Relaxed structures from a DFT study of the etch step (*O)SiF3 + CH3F(g) → *OCH3 + SiF4(g) (CH3F breaking the last Si-O back bond; once the site has reacted with 2 HF) on α-cristobalite SiO2(101) with 4.9 F per nm²

They can include metastable forms and reference structures, such as a clean host or a free molecule. Learned potentials proposed many of the starting structures, and made any amorphous part.

A slab (F8H8O56Si32), relaxed in r2SCAN+rVV10 with the first 40 atoms held:
104
Lattice="12.8567 0 0 -2.0524 12.6918 0 0 0 22.5" pbc="T T F"
H 7.08 2.814 6
H 3.353 5.987 6
H -0.375 9.16 6
H 8.755 12.333 6
H 1.73 0.184 6.474
H 10.859 3.357 6.474
H 7.132 6.53 6.474
H 3.405 9.703 6.474
O 5.86 1.102 7.332
O 2.133 4.275 7.332
O 11.262 7.448 7.332
O 7.535 10.621 7.332
Si 6.589 2.542 7.355
Si 2.862 5.715 7.355
Si -0.866 8.888 7.355
Si 8.264 12.061 7.355
Si 2.254 0.295 7.843
O 9.267 0.518 7.774
Si 11.383 3.467 7.843
O 5.539 3.691 7.774
Si 7.656 6.64 7.843
O 1.812 6.864 7.774
Si 3.929 9.813 7.843
O 10.941 10.037 7.774
O 0 2.816 7.898
O 9.129 5.989 7.898
O 5.402 9.162 7.898
O 1.675 12.335 7.898
Si 5.232 0.017 8.345
O 2.383 1.84 8.29
Si 1.505 3.19 8.345
O 11.512 5.013 8.29
Si 10.634 6.363 8.345
O 7.785 8.186 8.29
Si 6.907 9.536 8.345
O 4.058 11.358 8.29
O 7.806 2.577 8.414
O 4.078 5.75 8.414
O 0.351 8.923 8.414
O 9.481 12.096 8.414
Si 9.104 1.719 8.845
Si 5.376 4.892 8.845
Si 1.649 8.064 8.845
Si 10.779 11.237 8.845
O 10.408 2.674 8.866
O 6.68 5.846 8.865
O 2.952 9.02 8.865
O -0.775 12.193 8.865
O 5.263 0.646 9.833
O 1.536 3.819 9.833
O 10.664 6.992 9.833
O 6.938 10.166 9.833
O 8.903 1.125 10.33
O 5.175 4.298 10.331
O 1.447 7.471 10.331
O 10.577 10.644 10.331
Si 4.706 0.375 11.322
O 0.234 2.114 11.318
Si 0.979 3.548 11.322
O 9.363 5.287 11.318
Si 10.108 6.721 11.323
O 5.635 8.46 11.317
Si 6.381 9.893 11.322
O 1.908 11.633 11.318
O 3.664 1.536 11.729
O -0.063 4.709 11.729
O 9.066 7.882 11.73
O 5.338 11.054 11.729
Si 9.511 1.281 11.821
Si 5.783 4.454 11.821
Si 2.056 7.627 11.821
Si -1.671 10.8 11.821
O 10.981 0.62 11.892
O 7.253 3.793 11.891
O 3.526 6.965 11.892
O -0.202 10.138 11.893
O 9.656 2.836 12.233
O 5.929 6.009 12.233
O 2.202 9.182 12.233
O -1.526 12.355 12.233
Si 12.489 0.996 12.308
Si 8.761 4.169 12.308
Si 5.034 7.342 12.308
Si 1.307 10.515 12.308
O 5.919 0.412 12.385
O 2.192 3.585 12.386
O 11.321 6.758 12.386
O 7.593 9.93 12.385
O 8.525 0.51 12.833
Si 3.499 2.738 12.795
O 4.797 3.685 12.834
Si -0.229 5.911 12.795
O 1.07 6.857 12.834
Si 8.9 9.084 12.795
O 10.199 10.032 12.834
Si 5.173 12.257 12.795
F 12.529 1.56 13.775
F 8.801 4.734 13.774
F 5.074 7.907 13.774
F 1.346 11.08 13.774
F 3.293 2.146 14.23
F -0.434 5.319 14.23
F 8.695 8.492 14.23
F 4.968 11.665 14.23

A slab (F9H9O56Si32), relaxed in r2SCAN+rVV10 with the first 40 atoms held:
106
Lattice="12.8567 0 0 -2.0524 12.6918 0 0 0 22.5" pbc="T T F"
H 7.08 2.814 6
H 3.353 5.987 6
H -0.375 9.16 6
H 8.755 12.333 6
H 1.73 0.184 6.474
H 10.859 3.357 6.474
H 7.132 6.53 6.474
H 3.405 9.703 6.474
O 5.86 1.102 7.332
O 2.133 4.275 7.332
O 11.262 7.448 7.332
O 7.535 10.621 7.332
Si 6.589 2.542 7.355
Si 2.862 5.715 7.355
Si -0.866 8.888 7.355
Si 8.264 12.061 7.355
Si 2.254 0.295 7.843
O 9.267 0.518 7.774
Si 11.383 3.467 7.843
O 5.539 3.691 7.774
Si 7.656 6.64 7.843
O 1.812 6.864 7.774
Si 3.929 9.813 7.843
O 10.941 10.037 7.774
O 0 2.816 7.898
O 9.129 5.989 7.898
O 5.402 9.162 7.898
O 1.675 12.335 7.898
Si 5.232 0.017 8.345
O 2.383 1.84 8.29
Si 1.505 3.19 8.345
O 11.512 5.013 8.29
Si 10.634 6.363 8.345
O 7.785 8.186 8.29
Si 6.907 9.536 8.345
O 4.058 11.358 8.29
O 7.806 2.577 8.414
O 4.078 5.75 8.414
O 0.351 8.923 8.414
O 9.481 12.096 8.414
Si 9.102 1.717 8.847
Si 5.378 4.892 8.847
Si 1.65 8.066 8.844
Si 10.78 11.238 8.845
O 10.406 2.673 8.864
O 6.682 5.844 8.864
O 2.954 9.018 8.865
O -0.773 12.193 8.865
O 5.263 0.646 9.832
O 1.53 3.817 9.834
O 10.664 6.991 9.834
O 6.922 10.174 9.83
O 8.898 1.124 10.333
O 5.182 4.305 10.338
O 1.443 7.482 10.332
O 10.591 10.647 10.332
O 5.812 8.266 11.246
Si 4.69 0.406 11.315
O 0.166 2.129 11.294
Si 0.939 3.547 11.31
O 9.304 5.338 11.33
Si 10.097 6.747 11.324
Si 6.364 9.797 11.294
O 1.991 11.623 11.392
O 3.543 1.502 11.639
O -0.091 4.721 11.705
O 9.081 7.931 11.717
O 5.145 10.798 11.659
Si 9.494 1.311 11.82
Si 5.762 4.384 11.845
Si 2.064 7.622 11.818
Si -1.671 10.828 11.826
O 10.942 0.609 11.934
O 7.246 3.746 11.913
O 3.544 6.978 11.853
O -0.192 10.183 11.914
O 9.687 2.88 12.172
O -1.538 12.387 12.223
Si 12.455 1.012 12.307
Si 8.752 4.181 12.303
Si 5.066 7.287 12.282
O 2.195 9.168 12.267
Si 1.322 10.516 12.348
O 5.862 0.635 12.391
O 2.137 3.564 12.394
O 5.878 5.907 12.362
O 11.314 6.768 12.386
O 7.558 9.938 12.377
H 4.749 10.642 12.525
Si 3.428 2.671 12.751
O 4.763 3.564 12.8
Si -0.236 5.914 12.783
O 1.083 6.836 12.823
Si 8.885 9.124 12.787
O 10.182 10.077 12.836
O 8.491 0.623 12.871
Si 7.019 0.527 13.482
F 5.074 7.993 13.692
F 12.522 1.591 13.767
F 8.797 4.712 13.781
F 1.357 11.057 13.824
F 3.235 2.03 14.168
F -0.437 5.315 14.216
F 8.689 8.522 14.221
F 4.819 11.84 14.234
F 6.825 1.668 14.538

A slab (F10H10O56Si32), relaxed in r2SCAN+rVV10 with the first 40 atoms held:
108
Lattice="12.8567 0 0 -2.0524 12.6918 0 0 0 22.5" pbc="T T F"
H 7.08 2.814 6
H 3.353 5.987 6
H -0.375 9.16 6
H 8.755 12.333 6
H 1.73 0.184 6.474
H 10.859 3.357 6.474
H 7.132 6.53 6.474
H 3.405 9.703 6.474
O 5.86 1.102 7.332
O 2.133 4.275 7.332
O 11.262 7.448 7.332
O 7.535 10.621 7.332
Si 6.589 2.542 7.355
Si 2.862 5.715 7.355
Si -0.866 8.888 7.355
Si 8.264 12.061 7.355
Si 2.254 0.295 7.843
O 9.267 0.518 7.774
Si 11.383 3.467 7.843
O 5.539 3.691 7.774
Si 7.656 6.64 7.843
O 1.812 6.864 7.774
Si 3.929 9.813 7.843
O 10.941 10.037 7.774
O 0 2.816 7.898
O 9.129 5.989 7.898
O 5.402 9.162 7.898
O 1.675 12.335 7.898
Si 5.232 0.017 8.345
O 2.383 1.84 8.29
Si 1.505 3.19 8.345
O 11.512 5.013 8.29
Si 10.634 6.363 8.345
O 7.785 8.186 8.29
Si 6.907 9.536 8.345
O 4.058 11.358 8.29
O 7.806 2.577 8.414
O 4.078 5.75 8.414
O 0.351 8.923 8.414
O 9.481 12.096 8.414
Si 9.099 1.716 8.846
Si 5.376 4.89 8.848
Si 1.65 8.065 8.844
Si 10.78 11.238 8.845
O 10.406 2.67 8.868
O 6.681 5.844 8.865
O 2.954 9.018 8.865
O -0.776 12.195 8.865
O 5.251 0.654 9.827
O 1.549 3.844 9.821
O 10.664 7.001 9.83
O 6.934 10.18 9.826
O 8.89 1.121 10.339
O 5.186 4.296 10.336
O 1.458 7.473 10.332
O 10.591 10.642 10.331
Si 4.702 0.384 11.323
O 0.336 2.125 11.338
Si 1.036 3.578 11.325
Si 10.136 6.75 11.333
O 5.809 8.303 11.261
Si 6.381 9.82 11.294
O 1.93 11.622 11.32
O 9.387 5.319 11.352
O 5.196 10.866 11.647
O 3.588 1.491 11.724
O -0.032 4.712 11.742
O 11.075 0.634 11.758
Si 9.607 1.293 11.772
O 7.306 3.759 11.844
Si 5.816 4.384 11.825
O 3.575 6.972 11.843
Si 2.099 7.625 11.809
O 9.098 7.912 11.75
Si -1.641 10.795 11.816
O -0.18 10.11 11.885
H 6.769 0.257 12.145
O 9.732 2.849 12.179
O 2.239 9.178 12.233
O -1.458 12.349 12.22
Si 12.559 0.989 12.276
Si 8.798 4.158 12.293
O 5.931 5.918 12.318
Si 5.093 7.283 12.28
Si 1.328 10.504 12.301
O 5.884 0.536 12.409
O 2.265 3.646 12.366
O 11.373 6.789 12.369
O 7.585 9.955 12.37
H 4.824 10.796 12.534
Si 3.508 2.704 12.785
O 4.863 3.566 12.825
Si -0.19 5.929 12.793
O 1.129 6.849 12.834
Si 8.903 9.126 12.798
O 10.206 10.068 12.837
O 8.711 0.508 12.875
F 5.103 7.951 13.708
F 12.494 1.522 13.754
F 8.811 4.658 13.782
F 1.35 11.05 13.776
F 3.248 2.141 14.224
F -0.415 5.353 14.233
F 8.682 8.55 14.239
Si 6.741 12.537 14.332
F 5.669 11.395 14.422
F 8.16 11.932 14.592
F 8.485 0.901 15.437

A slab (F10H10O56Si32), relaxed in r2SCAN+rVV10 with the first 40 atoms held:
108
Lattice="12.8567 0 0 -2.0524 12.6918 0 0 0 22.5" pbc="T T F"
H 7.08 2.814 6
H 3.353 5.987 6
H -0.375 9.16 6
H 8.755 12.333 6
H 1.73 0.184 6.474
H 10.859 3.357 6.474
H 7.132 6.53 6.474
H 3.405 9.703 6.474
O 5.86 1.102 7.332
O 2.133 4.275 7.332
O 11.262 7.448 7.332
O 7.535 10.621 7.332
Si 6.589 2.542 7.355
Si 2.862 5.715 7.355
Si -0.866 8.888 7.355
Si 8.264 12.061 7.355
Si 2.254 0.295 7.843
O 9.267 0.518 7.774
Si 11.383 3.467 7.843
O 5.539 3.691 7.774
Si 7.656 6.64 7.843
O 1.812 6.864 7.774
Si 3.929 9.813 7.843
O 10.941 10.037 7.774
O 0 2.816 7.898
O 9.129 5.989 7.898
O 5.402 9.162 7.898
O 1.675 12.335 7.898
Si 5.232 0.017 8.345
O 2.383 1.84 8.29
Si 1.505 3.19 8.345
O 11.512 5.013 8.29
Si 10.634 6.363 8.345
O 7.785 8.186 8.29
Si 6.907 9.536 8.345
O 4.058 11.358 8.29
O 7.806 2.577 8.414
O 4.078 5.75 8.414
O 0.351 8.923 8.414
O 9.481 12.096 8.414
Si 9.099 1.716 8.846
Si 5.376 4.891 8.848
Si 1.65 8.065 8.844
Si 10.78 11.238 8.845
O 10.407 2.669 8.868
O 6.682 5.844 8.865
O 2.955 9.018 8.865
O -0.776 12.195 8.865
O 5.252 0.653 9.827
O 1.55 3.843 9.822
O 10.667 7 9.83
O 6.931 10.182 9.826
O 8.887 1.12 10.339
O 5.186 4.298 10.337
O 1.457 7.473 10.332
O 10.59 10.641 10.331
O 5.819 8.287 11.248
Si 4.708 0.372 11.323
O 0.354 2.111 11.338
Si 1.045 3.568 11.327
O 9.405 5.299 11.342
Si 10.143 6.736 11.333
Si 6.387 9.806 11.294
O 1.938 11.609 11.307
O 11.082 0.631 11.737
O 3.593 1.475 11.734
O 5.199 10.843 11.666
Si 9.61 1.281 11.769
O 7.311 3.758 11.836
Si 5.82 4.378 11.825
O -0.028 4.695 11.75
O 3.578 6.97 11.836
Si 2.101 7.62 11.808
O 9.098 7.887 11.76
Si -1.64 10.785 11.815
O -0.178 10.104 11.877
H 6.767 0.202 12.147
O 9.73 2.834 12.191
O 2.238 9.17 12.24
O -1.46 12.337 12.23
Si 12.562 0.98 12.272
Si 8.804 4.149 12.29
O 5.928 5.909 12.327
Si 5.096 7.278 12.273
Si 1.329 10.498 12.295
O 5.892 0.516 12.406
O 2.277 3.639 12.364
O 11.38 6.777 12.368
O 7.592 9.937 12.367
H 4.825 10.751 12.55
Si 3.516 2.694 12.788
O 4.873 3.552 12.823
Si -0.184 5.917 12.795
O 1.136 6.835 12.832
Si 8.908 9.108 12.801
O 10.213 10.047 12.833
O 8.728 0.48 12.871
F 12.48 1.519 13.747
F 5.106 7.961 13.694
F 8.813 4.662 13.774
F 1.351 11.059 13.764
F 3.252 2.138 14.229
F -0.41 5.348 14.237
F 8.685 8.542 14.245
Si 6.781 12.518 14.331
F 5.698 11.388 14.448
F 8.198 11.899 14.568
F 8.56 0.892 15.435

A slab (F10H10O56Si32), relaxed in r2SCAN+rVV10 with the first 40 atoms held:
108
Lattice="12.8567 0 0 -2.0524 12.6918 0 0 0 22.5" pbc="T T F"
H 7.08 2.814 6
H 3.353 5.987 6
H -0.375 9.16 6
H 8.755 12.333 6
H 1.73 0.184 6.474
H 10.859 3.357 6.474
H 7.132 6.53 6.474
H 3.405 9.703 6.474
O 5.86 1.102 7.332
O 2.133 4.275 7.332
O 11.262 7.448 7.332
O 7.535 10.621 7.332
Si 6.589 2.542 7.355
Si 2.862 5.715 7.355
Si -0.866 8.888 7.355
Si 8.264 12.061 7.355
Si 2.254 0.295 7.843
O 9.267 0.518 7.774
Si 11.383 3.467 7.843
O 5.539 3.691 7.774
Si 7.656 6.64 7.843
O 1.812 6.864 7.774
Si 3.929 9.813 7.843
O 10.941 10.037 7.774
O 0 2.816 7.898
O 9.129 5.989 7.898
O 5.402 9.162 7.898
O 1.675 12.335 7.898
Si 5.232 0.017 8.345
O 2.383 1.84 8.29
Si 1.505 3.19 8.345
O 11.512 5.013 8.29
Si 10.634 6.363 8.345
O 7.785 8.186 8.29
Si 6.907 9.536 8.345
O 4.058 11.358 8.29
O 7.806 2.577 8.414
O 4.078 5.75 8.414
O 0.351 8.923 8.414
O 9.481 12.096 8.414
Si 9.098 1.715 8.847
Si 5.376 4.892 8.846
Si 1.649 8.065 8.845
Si 10.779 11.238 8.846
O 10.406 2.666 8.87
O 6.68 5.847 8.863
O 2.953 9.02 8.862
O -0.777 12.195 8.862
O 5.277 0.62 9.845
O 1.538 3.861 9.814
O 10.654 7.025 9.82
O 6.991 10.148 9.829
O 8.866 1.101 10.338
O 5.183 4.304 10.333
O 1.454 7.475 10.332
O 10.58 10.657 10.336
H 5.463 11.946 10.887
Si 4.632 0.436 11.327
Si 0.998 3.655 11.318
O 9.27 5.435 11.333
Si 10.07 6.837 11.312
Si 6.333 9.973 11.292
O 1.763 11.725 11.302
O 0.284 2.21 11.359
O 5.557 8.565 11.394
O 5.275 11.195 11.465
O 3.627 1.672 11.62
O -0.057 4.818 11.69
O 9.063 8.043 11.685
O 11.041 0.7 11.762
Si 9.577 1.37 11.774
Si 5.785 4.5 11.823
Si 2.038 7.691 11.826
Si -1.69 10.853 11.832
O 7.256 3.843 11.915
O 3.497 7.013 11.95
O -0.25 10.14 11.957
O 9.71 2.95 12.058
O 5.921 6.071 12.186
O 2.192 9.26 12.172
O -1.487 12.417 12.188
Si 12.525 1.053 12.281
Si 8.769 4.24 12.279
Si 5.01 7.387 12.346
Si 1.266 10.57 12.306
O 2.213 3.733 12.372
O 11.279 6.838 12.379
O 7.509 10.047 12.397
O 5.738 0.499 12.494
H 4.288 12.438 12.568
Si 3.491 2.82 12.75
O 4.801 3.748 12.848
Si -0.26 6.001 12.776
O 1.022 6.969 12.846
Si 8.839 9.212 12.783
O 8.701 0.665 12.926
O 10.121 10.179 12.852
F 12.465 1.555 13.769
F 8.879 4.694 13.778
F 5.083 7.882 13.835
F 1.348 11.101 13.782
F 3.245 2.169 14.153
F -0.469 5.373 14.196
F 8.628 8.57 14.195
F 5.571 11.565 14.425
Si 6.689 12.658 14.366
F 8.083 11.991 14.62
F 8.478 1.018 15.487

A slab (F10H10O56Si32), relaxed in r2SCAN+rVV10 with the first 40 atoms held:
108
Lattice="12.8567 0 0 -2.0524 12.6918 0 0 0 25" pbc="T T F"
H 7.08 2.814 6
H 3.353 5.987 6
H -0.375 9.16 6
H 8.755 12.333 6
H 1.73 0.184 6.474
H 10.859 3.357 6.474
H 7.132 6.53 6.474
H 3.405 9.703 6.474
O 5.86 1.102 7.332
O 2.133 4.275 7.332
O 11.262 7.448 7.332
O 7.535 10.621 7.332
Si 6.589 2.542 7.355
Si 2.862 5.715 7.355
Si -0.866 8.888 7.355
Si 8.264 12.061 7.355
Si 2.254 0.295 7.843
O 9.267 0.518 7.774
Si 11.383 3.467 7.843
O 5.539 3.691 7.774
Si 7.656 6.64 7.843
O 1.812 6.864 7.774
Si 3.929 9.813 7.843
O 10.941 10.037 7.774
O 0 2.816 7.898
O 9.129 5.989 7.898
O 5.402 9.162 7.898
O 1.675 12.335 7.898
Si 5.232 0.017 8.345
O 2.383 1.84 8.29
Si 1.505 3.19 8.345
O 11.512 5.013 8.29
Si 10.634 6.363 8.345
O 7.785 8.186 8.29
Si 6.907 9.536 8.345
O 4.058 11.358 8.29
O 7.806 2.577 8.414
O 4.078 5.75 8.414
O 0.351 8.923 8.414
O 9.481 12.096 8.414
Si 9.099 1.716 8.846
Si 5.376 4.89 8.848
Si 1.65 8.065 8.844
Si 10.78 11.238 8.845
O 10.406 2.67 8.868
O 6.682 5.844 8.864
O 2.954 9.018 8.865
O -0.776 12.195 8.865
O 5.251 0.654 9.827
O 1.55 3.843 9.822
O 10.666 7.002 9.83
O 6.932 10.182 9.826
O 8.889 1.12 10.339
O 5.186 4.298 10.337
O 1.457 7.473 10.332
O 10.59 10.641 10.331
O 5.822 8.284 11.248
Si 4.708 0.371 11.323
O 0.357 2.11 11.338
Si 1.047 3.568 11.327
O 9.408 5.297 11.34
Si 10.144 6.735 11.332
Si 6.387 9.804 11.293
O 1.938 11.608 11.307
O 11.083 0.631 11.739
O 3.595 1.474 11.737
O 5.196 10.838 11.666
Si 9.611 1.28 11.77
O 7.313 3.758 11.835
Si 5.822 4.377 11.824
O -0.027 4.693 11.754
O 3.58 6.968 11.835
Si 2.102 7.619 11.808
O 9.098 7.885 11.761
Si -1.639 10.783 11.815
O -0.176 10.102 11.876
H 6.767 0.191 12.148
O 9.73 2.832 12.193
O 2.241 9.169 12.239
O -1.459 12.335 12.23
Si 12.564 0.98 12.272
Si 8.805 4.148 12.289
O 5.93 5.908 12.328
Si 5.097 7.276 12.273
Si 1.33 10.497 12.295
O 5.895 0.515 12.405
O 2.28 3.639 12.363
O 11.382 6.777 12.366
O 7.592 9.936 12.367
H 4.819 10.738 12.548
Si 3.518 2.694 12.79
O 4.877 3.55 12.824
Si -0.182 5.917 12.796
O 1.137 6.836 12.832
Si 8.909 9.107 12.801
O 10.214 10.044 12.832
O 8.73 0.477 12.87
F 12.485 1.517 13.748
F 5.106 7.961 13.693
F 8.814 4.664 13.773
F 1.35 11.055 13.765
F 3.254 2.141 14.231
F -0.408 5.351 14.24
F 8.685 8.542 14.245
Si 6.778 12.514 14.329
F 5.701 11.378 14.442
F 8.198 11.901 14.57
F 8.548 0.885 15.434

A slab (CF11H13O56Si32), relaxed in r2SCAN+rVV10 with the first 40 atoms held:
113
Lattice="12.8567 0 0 -2.0524 12.6918 0 0 0 25" pbc="T T F"
H 7.08 2.814 6
H 3.353 5.987 6
H -0.375 9.16 6
H 8.755 12.333 6
H 1.73 0.184 6.474
H 10.859 3.357 6.474
H 7.132 6.53 6.474
H 3.405 9.703 6.474
O 5.86 1.102 7.332
O 2.133 4.275 7.332
O 11.262 7.448 7.332
O 7.535 10.621 7.332
Si 6.589 2.542 7.355
Si 2.862 5.715 7.355
Si -0.866 8.888 7.355
Si 8.264 12.061 7.355
Si 2.254 0.295 7.843
O 9.267 0.518 7.774
Si 11.383 3.467 7.843
O 5.539 3.691 7.774
Si 7.656 6.64 7.843
O 1.812 6.864 7.774
Si 3.929 9.813 7.843
O 10.941 10.037 7.774
O 0 2.816 7.898
O 9.129 5.989 7.898
O 5.402 9.162 7.898
O 1.675 12.335 7.898
Si 5.232 0.017 8.345
O 2.383 1.84 8.29
Si 1.505 3.19 8.345
O 11.512 5.013 8.29
Si 10.634 6.363 8.345
O 7.785 8.186 8.29
Si 6.907 9.536 8.345
O 4.058 11.358 8.29
O 7.806 2.577 8.414
O 4.078 5.75 8.414
O 0.351 8.923 8.414
O 9.481 12.096 8.414
Si 9.098 1.713 8.846
Si 5.376 4.893 8.842
Si 1.651 8.065 8.845
Si 10.779 11.238 8.845
O 10.405 2.669 8.869
O 6.684 5.84 8.866
O 2.953 9.02 8.864
O -0.777 12.198 8.865
O 5.253 0.654 9.83
O 1.55 3.856 9.817
O 10.659 6.992 9.834
O 6.954 10.179 9.822
O 8.879 1.111 10.336
O 5.172 4.299 10.332
O 1.466 7.467 10.332
O 10.601 10.64 10.331
O 5.828 8.31 11.247
Si 4.724 0.369 11.328
Si 1.073 3.593 11.33
Si 10.151 6.739 11.344
Si 6.37 9.842 11.295
O 1.932 11.626 11.315
O 0.451 2.111 11.383
O 9.448 5.285 11.392
O 11.141 0.667 11.615
Si 9.645 1.254 11.744
O 3.65 1.514 11.741
O 5.112 10.736 11.692
O 7.327 3.767 11.779
Si 5.846 4.406 11.795
O -0.02 4.692 11.768
O 3.597 6.973 11.836
Si 2.119 7.621 11.806
O 9.092 7.876 11.769
Si -1.625 10.772 11.815
O -0.16 10.103 11.878
H 5.077 11.647 12.017
O 9.724 2.8 12.206
O 2.242 9.167 12.238
O -1.447 12.324 12.241
Si 12.587 0.974 12.25
O 2.329 3.706 12.343
Si 8.811 4.12 12.294
O 5.956 5.929 12.3
Si 5.114 7.302 12.27
O 7.604 9.968 12.345
Si 1.348 10.498 12.301
O 5.966 0.344 12.361
O 11.405 6.803 12.36
Si 3.546 2.748 12.77
O 4.93 3.564 12.826
Si -0.171 5.931 12.797
O 1.161 6.829 12.834
Si 8.899 9.119 12.788
O 10.23 10.023 12.825
O 8.878 0.381 12.872
H 6.199 1.056 12.974
F 12.414 1.483 13.731
F 5.134 7.92 13.717
F 8.758 4.603 13.792
F 1.358 11.062 13.771
F 6.984 2.023 14.248
F 3.289 2.198 14.221
F -0.41 5.371 14.242
F 8.664 8.558 14.235
Si 7.08 12.582 14.378
F 8.393 11.73 14.476
F 5.861 11.722 14.836
H 6.597 3.693 15.328
F 9.315 1.093 15.364
C 6.515 2.615 15.447
H 5.482 2.307 15.588
H 7.155 2.258 16.25

A slab (CF11H13O56Si32), relaxed in r2SCAN+rVV10 with the first 40 atoms held:
113
Lattice="12.8567 0 0 -2.0524 12.6918 0 0 0 25" pbc="T T F"
H 7.08 2.814 6
H 3.353 5.987 6
H -0.375 9.16 6
H 8.755 12.333 6
H 1.73 0.184 6.474
H 10.859 3.357 6.474
H 7.132 6.53 6.474
H 3.405 9.703 6.474
O 5.86 1.102 7.332
O 2.133 4.275 7.332
O 11.262 7.448 7.332
O 7.535 10.621 7.332
Si 6.589 2.542 7.355
Si 2.862 5.715 7.355
Si -0.866 8.888 7.355
Si 8.264 12.061 7.355
Si 2.254 0.295 7.843
O 9.267 0.518 7.774
Si 11.383 3.467 7.843
O 5.539 3.691 7.774
Si 7.656 6.64 7.843
O 1.812 6.864 7.774
Si 3.929 9.813 7.843
O 10.941 10.037 7.774
O 0 2.816 7.898
O 9.129 5.989 7.898
O 5.402 9.162 7.898
O 1.675 12.335 7.898
Si 5.232 0.017 8.345
O 2.383 1.84 8.29
Si 1.505 3.19 8.345
O 11.512 5.013 8.29
Si 10.634 6.363 8.345
O 7.785 8.186 8.29
Si 6.907 9.536 8.345
O 4.058 11.358 8.29
O 7.806 2.577 8.414
O 4.078 5.75 8.414
O 0.351 8.923 8.414
O 9.481 12.096 8.414
Si 5.377 4.892 8.847
Si 1.65 8.066 8.843
Si 10.779 11.238 8.842
Si 9.102 1.713 8.852
O 10.405 2.671 8.864
O 6.681 5.845 8.865
O 2.954 9.018 8.865
O -0.775 12.194 8.865
O 5.242 0.656 9.828
O 1.545 3.851 9.819
O 10.66 7.011 9.827
O 6.939 10.17 9.826
O 8.923 1.105 10.345
O 5.179 4.303 10.336
O 1.449 7.479 10.332
O 10.583 10.641 10.328
Si 4.653 0.421 11.314
O 0.221 2.178 11.295
Si 0.972 3.607 11.304
O 9.242 5.431 11.333
Si 10.075 6.813 11.315
O 5.741 8.367 11.306
Si 6.339 9.877 11.292
O 1.875 11.664 11.34
O 5.172 10.96 11.561
O 3.534 1.543 11.669
O -0.075 4.772 11.688
O 9.088 8.029 11.696
Si 9.572 1.369 11.804
Si 5.766 4.418 11.839
Si 2.057 7.655 11.82
Si -1.671 10.84 11.814
O 11.021 0.68 11.944
O 7.247 3.779 11.915
O 3.528 6.995 11.896
O -0.221 10.138 11.928
O 9.715 2.956 12.037
H 6.727 0.497 12.157
O 2.2 9.21 12.228
O -1.473 12.404 12.16
Si 12.549 1.041 12.299
Si 8.753 4.222 12.271
O 5.892 5.957 12.309
Si 5.049 7.322 12.313
Si 1.292 10.536 12.321
O 5.806 0.585 12.43
O 2.168 3.646 12.385
O 11.288 6.8 12.383
O 7.528 10.02 12.386
H 4.829 11.005 12.461
Si 3.441 2.727 12.764
O 4.774 3.623 12.822
Si -0.25 5.96 12.766
O 1.054 6.899 12.833
Si 8.863 9.204 12.782
O 10.15 10.168 12.849
O 8.582 0.688 12.899
F -0.157 1.576 13.771
F 8.847 4.692 13.77
F 5.075 7.947 13.759
F 1.334 11.072 13.799
F 3.209 2.122 14.191
F -0.458 5.343 14.197
F 8.662 8.577 14.205
F 5.507 11.473 14.277
Si 8.541 0.014 14.357
F 10.161 2.199 14.643
F 7.882 12.146 14.797
F 7.943 0.954 15.45
H 11.117 3.641 15.687
C 10.704 2.65 15.86
H 11.482 1.95 16.157
H 9.897 2.681 16.589

A slab (CF11H13O56Si32), relaxed in r2SCAN+rVV10 with the first 40 atoms held:
113
Lattice="12.8567 0 0 -2.0524 12.6918 0 0 0 25" pbc="T T F"
H 7.08 2.814 6
H 3.353 5.987 6
H -0.375 9.16 6
H 8.755 12.333 6
H 1.73 0.184 6.474
H 10.859 3.357 6.474
H 7.132 6.53 6.474
H 3.405 9.703 6.474
O 5.86 1.102 7.332
O 2.133 4.275 7.332
O 11.262 7.448 7.332
O 7.535 10.621 7.332
Si 6.589 2.542 7.355
Si 2.862 5.715 7.355
Si -0.866 8.888 7.355
Si 8.264 12.061 7.355
Si 2.254 0.295 7.843
O 9.267 0.518 7.774
Si 11.383 3.467 7.843
O 5.539 3.691 7.774
Si 7.656 6.64 7.843
O 1.812 6.864 7.774
Si 3.929 9.813 7.843
O 10.941 10.037 7.774
O 0 2.816 7.898
O 9.129 5.989 7.898
O 5.402 9.162 7.898
O 1.675 12.335 7.898
Si 5.232 0.017 8.345
O 2.383 1.84 8.29
Si 1.505 3.19 8.345
O 11.512 5.013 8.29
Si 10.634 6.363 8.345
O 7.785 8.186 8.29
Si 6.907 9.536 8.345
O 4.058 11.358 8.29
O 7.806 2.577 8.414
O 4.078 5.75 8.414
O 0.351 8.923 8.414
O 9.481 12.096 8.414
Si 5.376 4.89 8.846
Si 1.65 8.065 8.843
Si 10.78 11.238 8.843
Si 9.098 1.714 8.851
O 10.406 2.669 8.867
O 6.68 5.845 8.865
O 2.954 9.022 8.87
O -0.776 12.196 8.866
O 5.253 0.65 9.827
O 1.551 3.847 9.821
O 10.672 7.009 9.827
O 6.929 10.175 9.828
O 8.889 1.116 10.342
O 5.173 4.297 10.332
O 1.466 7.471 10.333
O 10.594 10.633 10.325
O 5.753 8.31 11.246
Si 4.727 0.391 11.334
Si 1.075 3.594 11.339
O 9.443 5.287 11.332
Si 10.147 6.737 11.328
Si 6.365 9.812 11.295
O 1.954 11.622 11.326
O 0.403 2.131 11.387
O 11.116 0.655 11.677
O 3.62 1.507 11.728
O 5.174 10.831 11.731
Si 9.627 1.273 11.768
O 7.336 3.78 11.766
Si 5.846 4.384 11.802
O 0.009 4.726 11.765
Si 2.108 7.63 11.808
O 9.091 7.88 11.753
H 4.306 10.419 11.824
Si -1.637 10.778 11.808
O 3.57 6.951 11.864
O -0.17 10.096 11.869
O 9.737 2.826 12.199
O 2.283 9.197 12.195
O -1.446 12.33 12.216
Si 12.578 0.978 12.266
Si 8.816 4.142 12.276
O 5.956 5.92 12.295
Si 5.094 7.267 12.282
O 7.584 9.933 12.34
Si 1.33 10.503 12.295
H 4.638 12.678 12.341
O 5.894 0.528 12.423
O 2.323 3.683 12.357
O 11.383 6.796 12.365
Si 3.551 2.726 12.782
O 4.913 3.574 12.829
Si -0.178 5.949 12.803
O 1.124 6.896 12.849
Si 8.897 9.11 12.786
O 10.21 10.042 12.822
O 8.821 0.433 12.89
F 8.805 4.698 13.748
F 5.122 7.916 13.716
F 12.455 1.464 13.758
F 1.338 11.022 13.777
F 3.286 2.178 14.228
F -0.4 5.383 14.247
F 8.672 8.539 14.228
F 7.261 2.348 14.33
Si 9.01 0.042 14.437
F 8.054 11.617 14.571
F 5.613 12.176 14.998
F 9.514 1.238 15.309
H 5.716 2.926 15.499
C 6.803 2.877 15.544
H 7.237 3.869 15.664
H 7.127 2.217 16.347
